Relaxed structures from a DFT study of interstitial Na at the prismatic stacking fault on (11-20) in GaN (P63mc)

They can include metastable forms and reference structures, such as a clean host or a free molecule. Learned potentials proposed many of the starting structures, and made any amorphous part.

A guest at one site (Ga120N120Na, charge +1), relaxed in r2SCAN:
241
Lattice="10.3685 0 0 0 11.0286 0 -2.5921 0 24.0629" pbc="T T T"
Ga -0.001 0.919 0.742
N 3.231 0.917 0.734
Ga 5.184 0.918 0.739
N 8.415 0.919 0.732
N 0.639 4.596 0.733
Ga 2.592 4.595 0.74
N 5.824 4.596 0.732
Ga 7.776 4.597 0.737
Ga 0 6.432 0.74
N 3.233 6.43 0.739
Ga 5.185 6.432 0.74
N 8.416 6.433 0.732
N 0.639 10.111 0.737
N 5.825 10.111 0.738
Ga 7.777 10.111 0.74
Ga 2.591 10.11 0.754
N 0.641 1.84 2.324
Ga 2.593 1.84 2.327
N 5.825 1.839 2.323
Ga 7.777 1.84 2.325
Ga 0 3.676 2.325
N 3.233 3.675 2.324
Ga 5.185 3.676 2.326
N 8.417 3.677 2.321
N 0.641 7.353 2.324
Ga 2.593 7.352 2.33
N 5.825 7.353 2.324
Ga 7.777 7.354 2.326
Ga 0 9.189 2.328
N 3.234 9.188 2.332
Ga 5.186 9.189 2.33
N 8.417 9.19 2.324
Ga 0.001 0.918 3.913
N 3.233 0.92 3.913
Ga 5.186 0.918 3.913
N 8.417 0.92 3.911
N 0.641 4.596 3.911
Ga 2.593 4.597 3.914
N 5.825 4.595 3.912
Ga 7.778 4.598 3.912
Ga 0.001 6.432 3.913
N 3.234 6.433 3.915
Ga 5.186 6.432 3.914
N 8.418 6.434 3.912
N 0.641 10.111 3.912
Ga 2.593 10.112 3.918
N 5.826 10.111 3.914
Ga 7.778 10.113 3.913
N 0.641 1.837 5.502
Ga 2.594 1.843 5.501
N 5.825 1.837 5.503
Ga 7.778 1.843 5.5
Ga 0.001 3.674 5.499
N 3.233 3.679 5.503
Ga 5.186 3.674 5.501
N 8.417 3.679 5.502
N 0.641 7.351 5.502
Ga 2.594 7.357 5.503
N 5.826 7.351 5.504
Ga 7.778 7.357 5.501
Ga 0.001 9.187 5.499
N 3.234 9.193 5.505
Ga 5.186 9.188 5.502
N 8.418 9.193 5.502
Ga -0.002 0.907 7.08
N 3.233 0.927 7.092
Ga 5.182 0.908 7.083
N 8.417 0.927 7.09
N 0.641 4.591 7.089
Ga 2.591 4.61 7.083
N 5.825 4.59 7.091
Ga 7.774 4.609 7.082
Ga -0.002 6.423 7.082
N 3.233 6.442 7.094
Ga 5.183 6.423 7.085
N 8.417 6.442 7.091
N 0.641 10.103 7.087
Ga 2.591 10.122 7.083
N 5.825 10.104 7.092
Ga 7.774 10.123 7.081
N 0.651 1.838 8.664
N 5.834 1.837 8.67
Ga 2.594 1.861 8.678
Ga 7.776 1.86 8.677
Ga 0 3.658 8.674
N 3.244 3.682 8.669
Ga 5.186 3.66 8.681
N 8.426 3.682 8.669
N 0.651 7.348 8.672
N 5.835 7.35 8.673
Ga 2.595 7.372 8.684
Ga 7.778 7.372 8.681
Ga 0.002 9.171 8.673
N 3.244 9.195 8.67
Ga 5.187 9.173 8.681
N 8.428 9.195 8.668
Ga 0.008 0.947 10.22
Ga 5.188 0.94 10.226
N 3.247 0.984 10.237
N 8.435 0.979 10.231
N 0.658 4.529 10.232
N 5.841 4.539 10.238
Ga 2.6 4.577 10.226
Ga 7.782 4.58 10.225
Ga 0.008 6.438 10.222
Ga 5.191 6.448 10.228
N 3.25 6.487 10.238
N 8.435 6.489 10.235
N 0.662 10.067 10.215
Ga 2.605 10.104 10.219
N 5.843 10.061 10.234
Ga 7.781 10.099 10.218
Ga -0.003 10.093 12.031
Ga 2.593 0.938 12.078
Ga 7.778 0.942 12.064
N 0.649 0.972 12.085
N 5.838 0.982 12.082
N 3.248 4.533 12.081
N 8.433 4.539 12.079
Ga 0.006 4.566 12.071
Ga 5.189 4.581 12.079
Ga 2.602 6.438 12.079
Ga 7.781 6.446 12.074
N 0.66 6.466 12.074
N 5.842 6.488 12.082
N 3.259 10.064 12.07
Ga 5.196 10.101 12.074
N 8.428 10.055 12.075
N 0.687 9.148 13.548
N 8.415 1.845 13.632
Ga -0.008 1.859 13.631
Ga 5.163 1.867 13.62
Ga 2.586 3.664 13.633
Ga 7.769 3.671 13.625
Ga -0.01 7.341 13.603
N 3.246 7.338 13.646
N 8.419 7.347 13.645
Ga 5.187 7.366 13.629
Ga 2.632 9.159 13.601
N 5.818 9.199 13.65
Ga 7.759 9.167 13.614
N 3.223 1.836 13.652
N 0.64 3.684 13.658
N 5.827 3.685 13.652
Ga 0.085 10.033 15.07
Ga 2.577 0.915 15.236
N 5.784 0.934 15.234
Ga 7.708 0.946 15.177
N 3.23 4.602 15.227
Ga 5.178 4.616 15.231
N 8.408 4.593 15.233
Ga -0.014 4.651 15.214
Ga 2.584 6.434 15.234
Ga 7.763 6.423 15.23
N 0.631 6.475 15.229
N 5.817 6.45 15.238
N 3.202 10.1 15.229
Ga 5.158 10.12 15.231
N 8.409 10.088 15.208
N 0.609 0.925 15.253
Na -0.942 0.003 16.835
N 3.202 1.848 16.83
Ga 5.161 1.854 16.831
N 8.406 1.874 16.83
Ga 0.084 2.036 16.83
Ga 2.629 3.715 16.832
N 5.804 3.69 16.83
Ga 7.755 3.7 16.832
N 0.673 3.801 16.83
Ga 5.162 7.346 16.832
N 8.404 7.332 16.831
Ga -0.011 7.368 16.833
N 3.212 7.353 16.831
Ga 7.711 9.124 16.831
N 0.611 9.222 16.83
Ga 2.58 9.191 16.832
N 5.785 9.196 16.83
N 0.609 0.919 18.411
Ga 2.579 0.926 18.432
N 5.785 0.928 18.429
N -1.961 4.6 18.431
N 3.23 4.608 18.437
Ga 5.181 4.605 18.436
Ga 2.586 6.444 18.436
N 5.817 6.443 18.426
Ga 7.766 6.433 18.439
N 0.631 6.468 18.437
N 3.203 10.108 18.435
Ga 5.161 10.11 18.437
Ga 7.71 0.958 18.49
Ga -0.012 4.64 18.453
N -1.961 10.094 18.457
Ga 0.087 10.023 18.595
Ga -0.01 1.843 20.027
N 3.212 1.841 20.02
Ga 5.162 1.849 20.037
N -1.965 1.851 20.04
N 0.629 3.682 20.015
Ga 2.584 3.683 20.026
N 5.816 3.68 20.02
Ga 7.767 3.69 20.034
N 3.235 7.344 20.027
Ga 5.185 7.348 20.03
N -1.96 7.352 20.028
N 5.807 9.194 20.024
Ga 7.757 9.185 20.045
Ga -0.01 7.325 20.059
N 0.677 9.146 20.122
Ga 2.631 9.179 20.058
N 0.631 0.92 21.611
Ga 2.586 0.922 21.623
N 5.818 0.924 21.612
Ga 7.769 0.922 21.634
N -1.956 4.597 21.618
Ga -0.005 4.586 21.629
N 3.227 4.592 21.614
Ga 5.18 4.597 21.621
N 0.639 6.418 21.631
Ga 2.592 6.428 21.626
N 5.821 6.433 21.616
Ga 7.772 6.432 21.629
N -1.958 10.111 21.622
N 3.236 10.117 21.629
Ga 5.185 10.115 21.629
Ga -0.009 10.115 21.672
N -1.955 1.84 23.211
Ga -0.003 1.839 23.216
N 3.228 1.838 23.205
Ga 5.18 1.841 23.213
N 0.638 3.671 23.208
Ga 2.591 3.675 23.212
N 5.821 3.677 23.204
Ga 7.772 3.677 23.214
Ga -0.001 7.348 23.222
N -1.953 7.354 23.208
N 3.23 7.353 23.207
Ga 5.183 7.353 23.212
N 0.641 9.186 23.23
Ga 2.594 9.19 23.222
N 5.824 9.19 23.208
Ga 7.774 9.188 23.22

A guest at one site (Ga120N120Na, charge +1), relaxed in r2SCAN:
241
Lattice="10.3685 0 0 0 11.0286 0 -2.5921 0 24.0629" pbc="T T T"
Ga -0.004 0.917 0.719
N 3.23 0.917 0.72
Ga 5.181 0.918 0.715
N 8.413 0.919 0.727
N 0.639 4.596 0.725
Ga 2.59 4.598 0.711
N 5.825 4.6 0.702
Ga 7.778 4.597 0.711
Ga -0.001 6.433 0.721
N 3.232 6.432 0.724
Ga 5.184 6.437 0.711
N 8.415 6.433 0.727
N 0.637 10.109 0.729
Ga 2.588 10.109 0.718
N 5.823 10.115 0.724
Ga 7.775 10.111 0.721
N 0.633 1.832 2.32
Ga 2.584 1.835 2.297
N 5.815 1.837 2.321
Ga 7.77 1.835 2.309
Ga 0.001 3.67 2.303
N 3.226 3.674 2.31
Ga 5.176 3.669 2.259
N 8.42 3.669 2.303
N 0.637 7.352 2.318
Ga 2.588 7.353 2.304
N 5.823 7.367 2.303
Ga 7.777 7.358 2.307
Ga -0.004 9.188 2.311
N 3.228 9.188 2.314
Ga 5.18 9.199 2.304
N 8.412 9.193 2.319
N 5.862 4.639 3.808
Ga -0.023 0.906 3.895
N 3.219 0.906 3.89
Ga 5.174 0.911 3.904
N 8.397 0.915 3.911
N 0.623 4.59 3.909
Ga 2.573 4.6 3.886
Ga 7.817 4.607 3.875
Ga 0.001 6.436 3.903
N 3.225 6.434 3.904
N 8.42 6.442 3.906
Ga 5.174 6.459 3.874
N 0.632 10.103 3.912
Ga 2.583 10.095 3.898
N 5.813 10.101 3.918
Ga 7.768 10.102 3.907
Ga 5.274 3.761 5.335
Ga 2.526 1.798 5.441
N 0.6 1.826 5.504
N 5.793 1.834 5.521
Ga 7.763 1.831 5.5
Ga -0.023 3.673 5.496
N 3.224 3.692 5.475
N 8.387 3.678 5.499
N 0.633 7.339 5.509
N 5.815 7.312 5.499
Ga 7.771 7.341 5.499
Ga 2.583 7.352 5.495
Ga 5.173 9.14 5.48
Ga -0.003 9.177 5.497
N 3.224 9.186 5.503
N 8.414 9.177 5.497
Ga 5.26 0.709 7.092
Ga -0.026 0.893 7.095
N 3.22 0.885 7.097
N 8.386 0.911 7.099
Na 4.244 2.751 7.091
N 0.604 4.583 7.101
N 5.794 4.553 7.101
Ga 7.76 4.601 7.097
Ga 2.526 4.667 7.094
Ga -0.024 6.429 7.097
Ga 5.173 6.405 7.099
N 8.397 6.435 7.102
N 3.221 6.456 7.102
N 5.857 9.977 7.101
N 0.618 10.089 7.101
Ga 2.566 10.092 7.096
Ga 7.81 10.077 7.097
N 0.611 1.825 8.688
N 5.801 1.829 8.668
Ga 7.763 1.846 8.702
Ga -0.018 3.658 8.71
N 3.236 3.69 8.72
N 8.403 3.678 8.692
N 0.644 7.337 8.686
N 5.828 7.311 8.698
Ga 2.586 7.368 8.712
Ga 7.774 7.356 8.71
Ga 5.175 9.124 8.727
Ga -0.002 9.161 8.71
N 3.235 9.189 8.69
N 8.425 9.179 8.697
Ga 2.527 1.819 8.765
Ga 5.261 3.728 8.872
Ga -0.018 0.921 10.264
Ga 5.182 0.918 10.254
N 3.24 0.958 10.272
N 8.413 0.968 10.252
N 0.644 4.538 10.26
Ga 2.582 4.59 10.278
N 5.896 4.578 10.349
Ga 7.835 4.589 10.284
Ga 0.009 6.456 10.265
N 3.25 6.493 10.265
Ga 5.19 6.476 10.297
N 8.439 6.496 10.267
N 0.65 10.047 10.258
N 5.832 10.041 10.254
Ga 2.591 10.076 10.267
Ga 7.777 10.084 10.259
Ga 2.589 0.922 12.123
Ga 7.775 0.93 12.112
N 0.648 0.972 12.1
N 5.833 0.976 12.095
N 3.251 4.548 12.113
Ga 0.014 4.59 12.126
N 8.446 4.552 12.124
N 0.661 6.495 12.105
Ga 2.6 6.459 12.123
N 5.842 6.518 12.129
Ga 7.785 6.459 12.124
N 3.245 10.044 12.107
Ga 0.001 10.089 12.115
Ga 5.186 10.094 12.117
N 8.427 10.051 12.101
Ga 5.188 4.614 12.168
N 3.239 1.833 13.668
N 8.422 1.834 13.665
Ga -0.003 1.857 13.658
Ga 5.183 1.858 13.657
N 0.652 3.679 13.674
Ga 2.593 3.657 13.666
N 5.837 3.681 13.688
Ga 7.781 3.658 13.669
Ga 0.002 7.374 13.665
N 3.241 7.353 13.68
Ga 5.183 7.39 13.684
N 8.428 7.355 13.678
N 0.647 9.197 13.672
Ga 2.59 9.173 13.668
N 5.834 9.208 13.677
Ga 7.777 9.177 13.665
N 0.638 0.929 15.248
N 5.823 0.933 15.249
Ga 2.588 0.91 15.262
Ga 7.773 0.911 15.26
Ga -0.002 4.608 15.263
N 3.233 4.589 15.253
Ga 5.183 4.61 15.275
N 8.417 4.59 15.255
N 0.64 6.441 15.252
Ga 2.589 6.422 15.265
N 5.825 6.444 15.259
Ga 7.775 6.424 15.265
Ga -0.004 10.125 15.261
N 3.231 10.106 15.253
Ga 5.18 10.13 15.265
N 8.415 10.107 15.252
Ga 0.001 1.843 16.842
N 3.233 1.838 16.84
Ga 5.185 1.845 16.844
N 8.417 1.838 16.839
N 0.641 3.68 16.841
Ga 2.593 3.674 16.845
N 5.827 3.68 16.847
Ga 7.779 3.675 16.847
Ga 0.001 7.358 16.844
N 3.233 7.353 16.842
Ga 5.186 7.36 16.85
N 8.418 7.354 16.842
N 0.64 9.195 16.839
Ga 2.593 9.19 16.845
N 5.825 9.197 16.841
Ga 7.777 9.19 16.844
N 0.641 0.921 18.429
Ga 2.593 0.919 18.431
N 5.825 0.922 18.43
Ga 7.778 0.919 18.431
N -1.95 4.598 18.432
Ga 0.001 4.599 18.431
N 3.234 4.598 18.429
Ga 5.186 4.6 18.436
N 0.641 6.436 18.431
Ga 2.593 6.434 18.432
N 5.826 6.436 18.434
Ga 7.778 6.434 18.434
N -1.951 10.111 18.431
Ga 0.001 10.113 18.431
N 3.233 10.112 18.431
Ga 5.186 10.114 18.434
N -1.951 1.84 20.02
Ga 0.001 1.84 20.017
N 3.233 1.841 20.019
Ga 5.186 1.841 20.019
N 0.641 3.677 20.018
Ga 2.593 3.677 20.014
N 5.826 3.677 20.021
Ga 7.778 3.676 20.019
N -1.951 7.355 20.022
Ga 0.001 7.355 20.019
N 3.234 7.356 20.019
Ga 5.186 7.356 20.021
N 0.641 9.192 20.019
Ga 2.593 9.192 20.019
N 5.826 9.192 20.021
Ga 7.778 9.191 20.02
N 0.641 0.919 21.607
Ga 2.593 0.919 21.604
N 5.825 0.919 21.61
Ga 7.777 0.919 21.606
N -1.951 4.598 21.609
Ga 0 4.598 21.603
N 3.234 4.599 21.601
Ga 5.186 4.598 21.604
N 0.641 6.434 21.609
Ga 2.593 6.435 21.603
N 5.825 6.434 21.611
Ga 7.778 6.434 21.607
N -1.952 10.111 21.611
Ga 0 10.111 21.606
N 3.233 10.113 21.609
Ga 5.185 10.112 21.608
N -1.953 1.839 23.2
Ga -0.001 1.839 23.19
N 3.232 1.841 23.198
Ga 5.184 1.84 23.193
N 0.64 3.675 23.194
Ga 2.591 3.677 23.178
N 5.825 3.675 23.195
Ga 7.777 3.676 23.192
N -1.952 7.354 23.201
Ga 0 7.354 23.193
N 3.233 7.357 23.195
Ga 5.185 7.355 23.194
N 0.639 9.19 23.199
Ga 2.592 9.192 23.193
N 5.824 9.191 23.201
Ga 7.776 9.19 23.195

A guest at one site (Ga120N120Na, charge +1), relaxed in r2SCAN:
241
Lattice="10.3685 0 0 0 11.0286 0 -2.5921 0 24.0629" pbc="T T T"
Ga 0 0.92 0.717
N 3.232 0.921 0.721
Ga 5.184 0.922 0.714
N 8.416 0.921 0.722
N 0.639 4.597 0.723
Ga 2.591 4.597 0.715
N 5.824 4.599 0.721
Ga 7.777 4.598 0.716
Ga 0.001 6.433 0.716
N 3.232 6.434 0.72
Ga 5.184 6.435 0.702
N 8.418 6.434 0.718
N 0.64 10.112 0.722
Ga 2.592 10.113 0.714
N 5.825 10.115 0.715
Ga 7.777 10.113 0.715
N 0.637 1.84 2.313
Ga 2.589 1.841 2.303
N 5.823 1.846 2.308
Ga 7.776 1.842 2.305
Ga -0.003 3.676 2.306
N 3.23 3.678 2.311
Ga 5.182 3.678 2.304
N 8.413 3.679 2.314
N 0.64 7.354 2.311
Ga 2.59 7.357 2.301
N 5.826 7.359 2.29
Ga 7.779 7.356 2.297
Ga 0 9.192 2.305
N 3.232 9.192 2.309
Ga 5.184 9.197 2.295
N 8.416 9.193 2.311
Ga 5.177 6.43 3.849
Ga -0.004 0.919 3.896
N 3.229 0.922 3.9
Ga 5.181 0.931 3.888
N 8.412 0.926 3.903
N 0.635 4.592 3.907
Ga 2.586 4.597 3.888
N 5.816 4.597 3.909
Ga 7.771 4.597 3.896
Ga 0.003 6.429 3.891
N 3.227 6.437 3.902
N 8.421 6.431 3.89
N 0.638 10.111 3.902
Ga 2.588 10.114 3.889
N 5.824 10.127 3.885
Ga 7.778 10.119 3.891
N 5.86 7.396 5.405
N 0.632 1.835 5.498
Ga 2.583 1.835 5.482
N 5.816 1.838 5.5
Ga 7.771 1.839 5.49
Ga -0.02 3.668 5.484
N 3.22 3.674 5.488
Ga 5.175 3.675 5.497
N 8.399 3.68 5.5
N 0.627 7.347 5.499
Ga 2.577 7.36 5.484
Ga 7.815 7.368 5.463
Ga 0.002 9.193 5.487
N 3.226 9.196 5.491
Ga 5.176 9.218 5.456
N 8.421 9.203 5.49
Ga 5.26 6.502 6.922
Ga 2.533 4.576 7.04
Ga -0.006 0.903 7.076
N 3.224 0.93 7.083
Ga 5.171 0.878 7.054
N 8.416 0.918 7.08
N 0.606 4.582 7.094
N 5.792 4.59 7.116
Ga 7.758 4.599 7.085
Ga -0.023 6.423 7.08
N 8.389 6.442 7.084
N 3.232 6.454 7.08
N 0.632 10.097 7.09
Ga 2.578 10.128 7.069
N 5.82 10.085 7.069
Ga 7.773 10.115 7.075
N 5.866 1.711 8.678
N 0.632 1.824 8.677
Ga 2.574 1.83 8.687
Ga 7.812 1.817 8.69
Ga 5.272 3.472 8.723
Ga -0.027 3.645 8.69
N 3.234 3.65 8.695
N 8.395 3.67 8.681
Na 4.273 5.524 8.738
N 0.616 7.345 8.679
N 5.809 7.344 8.673
Ga 2.535 7.443 8.706
Ga 7.769 7.37 8.686
Ga -0.019 9.182 8.688
N 3.231 9.227 8.666
Ga 5.175 9.184 8.665
N 8.41 9.194 8.672
Ga 0.005 0.92 10.249
N 3.244 0.971 10.249
N 5.811 4.56 10.232
Ga 7.754 4.584 10.247
N 0.65 10.04 10.248
Ga 5.18 0.872 10.261
N 8.434 0.952 10.252
N 0.618 4.526 10.253
Ga 2.524 4.487 10.324
Ga -0.014 6.45 10.254
N 8.41 6.491 10.251
N 3.254 6.584 10.301
N 5.83 9.993 10.264
Ga 2.589 10.094 10.252
Ga 7.778 10.074 10.253
Ga 5.251 6.724 10.443
Ga 2.592 0.925 12.108
Ga 7.781 0.919 12.104
N 0.652 0.968 12.093
N 5.837 0.954 12.095
N 3.235 4.546 12.107
N 8.417 4.532 12.093
Ga -0.018 4.576 12.118
Ga 5.182 4.571 12.076
Ga 7.824 6.437 12.13
N 0.633 6.482 12.099
Ga 2.572 6.46 12.117
N 3.242 10.046 12.097
N 8.428 10.037 12.097
Ga 0.001 10.085 12.104
Ga 5.182 10.08 12.126
N 5.877 6.486 12.18
Ga 5.18 1.852 13.647
N 5.819 3.682 13.647
Ga -0.006 1.849 13.651
N 3.236 1.832 13.659
N 8.418 1.829 13.657
Ga 7.763 3.65 13.653
N 0.641 3.675 13.662
Ga 2.584 3.652 13.667
N 3.235 7.344 13.673
N 8.431 7.347 13.682
Ga 0.001 7.371 13.667
Ga 5.176 7.376 13.714
N 0.647 9.192 13.664
Ga 2.588 9.172 13.659
N 5.831 9.189 13.68
Ga 7.776 9.168 13.661
N 0.635 0.925 15.241
N 5.82 0.929 15.241
N 3.227 4.584 15.246
N 8.409 4.581 15.24
N 0.636 6.434 15.249
N 3.229 10.102 15.245
N 8.413 10.101 15.246
Ga 2.585 0.906 15.254
Ga 7.77 0.905 15.253
Ga -0.009 4.601 15.256
Ga 5.177 4.599 15.253
Ga 2.584 6.417 15.265
N 5.822 6.431 15.269
Ga 7.773 6.415 15.267
Ga -0.006 10.12 15.255
Ga 5.178 10.126 15.265
Ga -0.002 1.839 16.837
N 3.229 1.834 16.832
Ga 5.182 1.84 16.838
N 8.414 1.833 16.832
N 0.637 3.676 16.833
Ga 2.589 3.67 16.842
N 5.821 3.675 16.832
Ga 7.774 3.669 16.839
N 3.23 7.349 16.837
N 8.415 7.348 16.839
Ga -0.001 7.354 16.843
N 0.638 9.191 16.833
Ga 2.59 9.186 16.84
N 5.822 9.191 16.838
Ga 7.776 9.186 16.841
Ga 5.182 7.354 16.856
N 0.639 0.918 18.423
Ga 2.591 0.916 18.427
N 5.823 0.919 18.424
Ga 7.776 0.916 18.427
N -1.954 4.593 18.424
Ga -0.001 4.595 18.428
N 3.231 4.594 18.425
Ga 5.184 4.595 18.428
N 0.639 6.432 18.427
Ga 2.591 6.43 18.43
N 5.824 6.431 18.433
Ga 7.776 6.43 18.433
N -1.953 10.108 18.426
Ga -0.001 10.11 18.428
N 3.231 10.109 18.424
Ga 5.184 10.111 18.431
N -1.952 1.838 20.014
Ga 0 1.838 20.015
N 3.232 1.838 20.013
Ga 5.185 1.839 20.015
N 0.64 3.675 20.014
Ga 2.592 3.674 20.016
N 5.824 3.675 20.015
Ga 7.777 3.674 20.016
N -1.952 7.353 20.017
Ga 0 7.353 20.016
N 3.232 7.353 20.014
Ga 5.185 7.353 20.02
N 0.64 9.19 20.014
Ga 2.592 9.19 20.015
N 5.825 9.19 20.016
Ga 7.777 9.189 20.017
N 0.64 0.919 21.604
Ga 2.593 0.919 21.602
N 5.825 0.919 21.605
Ga 7.777 0.919 21.603
N -1.952 4.596 21.605
Ga 0 4.596 21.603
N 3.233 4.596 21.604
Ga 5.185 4.596 21.603
N 0.64 6.432 21.604
Ga 2.592 6.433 21.6
N 5.825 6.432 21.606
Ga 7.777 6.432 21.605
N -1.952 10.111 21.605
Ga 0.001 10.111 21.602
N 3.233 10.112 21.602
Ga 5.185 10.112 21.604
N -1.952 1.84 23.195
Ga 0 1.84 23.19
N 3.233 1.841 23.192
Ga 5.185 1.84 23.191
N 0.64 3.676 23.194
Ga 2.593 3.677 23.191
N 5.824 3.676 23.195
Ga 7.777 3.676 23.192
N -1.952 7.354 23.195
Ga 0 7.355 23.19
N 3.233 7.356 23.187
Ga 5.186 7.355 23.19
N 0.64 9.191 23.193
Ga 2.593 9.193 23.187
N 5.825 9.191 23.194
Ga 7.777 9.191 23.192

A guest at one site (Ga120N120Na, charge +1), relaxed in r2SCAN:
241
Lattice="10.3685 0 0 0 11.0286 0 -2.5921 0 24.0629" pbc="T T T"
Ga 0.002 0.925 0.719
N 3.233 0.925 0.723
Ga 5.185 0.926 0.706
N 8.419 0.925 0.722
N 0.641 4.603 0.725
Ga 2.593 4.604 0.718
N 5.826 4.606 0.718
Ga 7.778 4.604 0.719
Ga 0.001 6.439 0.721
N 3.233 6.44 0.725
Ga 5.185 6.442 0.718
N 8.417 6.441 0.726
N 0.64 10.116 0.727
Ga 2.592 10.117 0.718
N 5.825 10.119 0.725
Ga 7.778 10.117 0.72
N 0.641 1.845 2.315
Ga 2.592 1.848 2.304
Ga 7.78 1.847 2.301
N 5.827 1.851 2.294
Ga 0.001 3.683 2.309
N 3.233 3.683 2.313
Ga 5.185 3.688 2.298
N 8.417 3.684 2.315
N 0.638 7.36 2.317
Ga 2.59 7.361 2.307
N 5.824 7.366 2.312
Ga 7.777 7.362 2.308
Ga -0.002 9.196 2.31
N 3.231 9.198 2.314
Ga 5.183 9.198 2.307
N 8.414 9.199 2.318
Ga 0.004 0.921 3.894
N 3.228 0.928 3.905
Ga 5.178 0.921 3.852
N 8.422 0.922 3.894
N 0.639 4.602 3.906
Ga 2.589 4.605 3.892
N 5.825 4.618 3.889
Ga 7.779 4.61 3.894
Ga -0.003 6.439 3.899
N 3.23 6.442 3.904
N 8.414 6.446 3.907
Ga 5.182 6.451 3.891
N 0.636 10.111 3.911
Ga 2.587 10.117 3.892
N 5.817 10.117 3.913
Ga 7.772 10.117 3.9
N 5.861 1.887 5.408
N 0.628 1.838 5.503
Ga 2.578 1.852 5.487
Ga 7.816 1.859 5.467
Ga 0.003 3.685 5.491
N 3.227 3.687 5.494
Ga 5.177 3.709 5.46
N 8.422 3.694 5.494
N 0.633 7.355 5.501
Ga 2.584 7.355 5.486
N 5.817 7.358 5.504
Ga 7.772 7.358 5.494
Ga -0.019 9.188 5.488
N 3.221 9.194 5.492
Ga 5.176 9.195 5.501
N 8.4 9.2 5.504
Ga 5.261 0.994 6.926
Ga 2.534 10.096 7.043
Ga -0.022 0.915 7.083
N 3.233 0.945 7.084
N 8.39 0.933 7.087
N 0.633 4.588 7.094
Ga 2.579 4.619 7.073
N 5.821 4.576 7.073
Ga 7.774 4.606 7.079
Ga -0.005 6.423 7.08
Ga 5.172 6.398 7.058
N 8.417 6.438 7.083
N 3.225 6.45 7.087
N 0.607 10.101 7.097
N 5.793 10.11 7.119
Ga 7.759 10.119 7.089
Na 4.274 0.015 8.742
N 0.617 1.836 8.683
N 5.81 1.836 8.676
Ga 2.535 1.934 8.71
Ga 7.769 1.862 8.69
Ga -0.018 3.674 8.692
N 3.232 3.719 8.669
Ga 5.175 3.675 8.669
N 8.411 3.685 8.675
N 5.867 7.231 8.682
N 0.633 7.344 8.681
Ga 2.575 7.349 8.691
Ga 7.813 7.337 8.693
Ga 5.273 8.993 8.727
Ga -0.026 9.165 8.694
N 3.235 9.17 8.699
N 8.396 9.19 8.684
N 5.812 10.08 10.236
Ga -0.013 0.941 10.257
N 8.411 0.983 10.255
N 3.255 1.076 10.304
N 0.651 4.532 10.251
N 5.831 4.484 10.268
Ga 2.59 4.586 10.256
Ga 7.779 4.565 10.257
Ga 0.006 6.44 10.253
Ga 5.181 6.392 10.265
N 3.245 6.49 10.253
N 8.434 6.472 10.256
N 0.619 10.046 10.257
Ga 2.525 10.007 10.328
Ga 7.755 10.104 10.25
Ga 5.252 1.215 10.447
Ga 7.825 0.928 12.134
N 0.634 0.973 12.103
Ga 2.573 0.951 12.121
N 3.243 4.537 12.1
N 8.429 4.529 12.1
Ga 0.002 4.576 12.108
Ga 5.183 4.571 12.13
Ga 2.593 6.445 12.112
Ga 7.782 6.438 12.108
N 0.653 6.488 12.097
N 5.838 6.474 12.098
Ga -0.017 10.095 12.121
N 3.236 10.066 12.11
Ga 5.183 10.091 12.08
N 8.418 10.052 12.097
N 5.878 0.977 12.184
N 3.236 1.835 13.677
N 8.432 1.838 13.686
Ga 0.002 1.862 13.671
Ga 5.177 1.867 13.718
N 0.648 3.683 13.667
Ga 2.589 3.663 13.663
N 5.832 3.681 13.684
Ga 7.777 3.659 13.665
N 8.419 7.348 13.661
Ga -0.005 7.369 13.654
N 3.237 7.351 13.663
Ga 5.181 7.372 13.651
N 0.642 9.194 13.666
Ga 2.585 9.172 13.67
N 5.82 9.201 13.651
Ga 7.764 9.17 13.657
N 3.23 4.593 15.249
N 8.414 4.592 15.25
N 0.636 6.444 15.245
N 5.821 6.449 15.244
N 3.228 10.104 15.25
N 8.41 10.101 15.244
N 0.637 0.925 15.253
Ga 2.585 0.908 15.268
N 5.823 0.922 15.273
Ga 7.774 0.906 15.271
Ga -0.005 4.611 15.259
Ga 5.179 4.617 15.269
Ga 2.586 6.425 15.258
Ga 7.771 6.425 15.257
Ga -0.008 10.121 15.26
Ga 5.178 10.118 15.256
Ga 0 1.845 16.846
N 3.231 1.84 16.841
N 8.416 1.839 16.843
N 0.639 3.682 16.837
Ga 2.591 3.677 16.844
N 5.824 3.682 16.842
Ga 7.777 3.677 16.845
Ga -0.001 7.358 16.841
N 3.23 7.353 16.835
Ga 5.183 7.36 16.842
N 8.415 7.353 16.835
N 0.638 9.195 16.837
Ga 2.591 9.189 16.845
N 5.822 9.195 16.836
Ga 7.775 9.188 16.843
Ga 5.183 1.845 16.859
N 0.64 0.923 18.43
Ga 2.592 0.921 18.434
N 5.826 0.922 18.437
Ga 7.778 0.921 18.436
N -1.952 4.599 18.429
Ga 0.001 4.601 18.431
N 3.233 4.6 18.428
Ga 5.185 4.602 18.435
N 0.64 6.438 18.427
Ga 2.592 6.436 18.431
N 5.824 6.439 18.428
Ga 7.777 6.436 18.431
N -1.953 10.112 18.428
Ga 0 10.115 18.432
N 3.232 10.113 18.428
Ga 5.185 10.114 18.432
N -1.95 1.844 20.02
Ga 0.001 1.844 20.02
N 3.234 1.844 20.017
Ga 5.186 1.844 20.024
N 0.641 3.681 20.018
Ga 2.594 3.681 20.019
N 5.826 3.681 20.02
Ga 7.778 3.68 20.02
N -1.951 7.357 20.017
Ga 0.001 7.358 20.018
N 3.233 7.358 20.016
Ga 5.186 7.358 20.019
N 0.641 9.194 20.018
Ga 2.594 9.194 20.019
N 5.825 9.194 20.018
Ga 7.778 9.194 20.02
N 0.642 0.923 21.608
Ga 2.594 0.924 21.604
N 5.827 0.923 21.61
Ga 7.779 0.923 21.608
N -1.95 4.602 21.609
Ga 0.002 4.602 21.606
N 3.234 4.603 21.606
Ga 5.186 4.603 21.607
N 0.642 6.438 21.608
Ga 2.594 6.439 21.606
N 5.826 6.439 21.608
Ga 7.778 6.438 21.607
N -1.951 10.115 21.608
Ga 0.002 10.115 21.606
N 3.234 10.116 21.608
Ga 5.186 10.115 21.607
N -1.95 1.845 23.198
Ga 0.001 1.846 23.193
N 3.235 1.847 23.19
Ga 5.187 1.846 23.193
N 0.642 3.682 23.197
Ga 2.594 3.684 23.191
N 5.826 3.682 23.198
Ga 7.778 3.682 23.195
N -1.951 7.359 23.198
Ga 0.001 7.359 23.194
N 3.234 7.361 23.196
Ga 5.186 7.36 23.195
N 0.641 9.196 23.198
Ga 2.594 9.196 23.194
N 5.826 9.196 23.199
Ga 7.778 9.196 23.196
